Computed properties of FrCsPtH2 (I4mm)

This crystal was modelled from Fr2PtH2 (I4/mmm; itself a constructed crystal) by making a 1 + 1 superlattice of Fr and Cs (001) planes (on the ordered crystal's own axes).

Structure relaxed by HSE06 in the program VASP. Also run on that structure: r2SCAN+SOC (VASP). Relaxed separately: r2SCAN (VASP) and the machine-learned potential PET-MAD-S 1.6+D3(BJ).

Computing times, on virtual CPUs of a shared Intel Xeon server
Method | k-points | One run
HSE06 (VASP) | 3×3×3 | 4.4 min on 1 CPU
r2SCAN (VASP) | 6×6×6 | 1.7 min on 1 CPU
r2SCAN+SOC (VASP) | 6×6×6 | 20 min on 1 CPU
DD-r2SCANH (VASP) | 4×4×4 | 2.9 min on 6 CPUs
PET-MAD-S 1.6+D3(BJ) | n/a | under 1 s on 1 CPU
One run is the wall time to compute the 5-atom cell from scratch, at fixed geometry with those k-points, plus any analysis of its bands, orbitals and charges, which differs between methods. One run of DD-r2SCANH (VASP) leaves out the run for its permittivity. Semilocal runs correct the energies, forces and stresses of HSE06 (VASP) for a coarse k-mesh, and a single run's time leaves them out.

The HSE06 k-mesh is coarse, which can put its gap about 0.1 eV off.

The crystal is tetragonal (I4mm). Its primitive cell in POSCAR format:
FrCsPtH2
1.0
4.5243 0 0
0 4.5243 0
-2.2622 2.2622 6.7693
H Pt Cs Fr
2 1 1 1
Direct
0.123 0.877 0.246
0.8762 0.1238 0.7525
0.9996 0.0004 0.9992
0.365 0.635 0.73
0.6362 0.3638 0.2724

Property | Method and value
Band gap (eV) | HSE06 gives 2.14, r2SCAN gives 1.65, r2SCAN+SOC gives 1.27
Formation energy (eV/atom) | HSE06 gives −0.330, r2SCAN gives −0.366, PET-MAD-S 1.6+D3(BJ) gives −0.366
Volume per atom (Å³) | HSE06 gives 27.71, r2SCAN gives 27.11, PET-MAD-S 1.6+D3(BJ) gives 26.57
Bulk modulus (GPa) | PET-MAD-S 1.6+D3(BJ) gives 15
Harmonic-mean electron mass (m_e) | r2SCAN gives 0.373

In HSE06 the gap is nearly direct. The hybrid DD-r2SCANH in the program VASP disagrees on the band gap, giving 2.73 eV.

At 0 K, PET-MAD-S 1.6+D3(BJ) finds no imaginary vibration in a supercell of 20 atoms.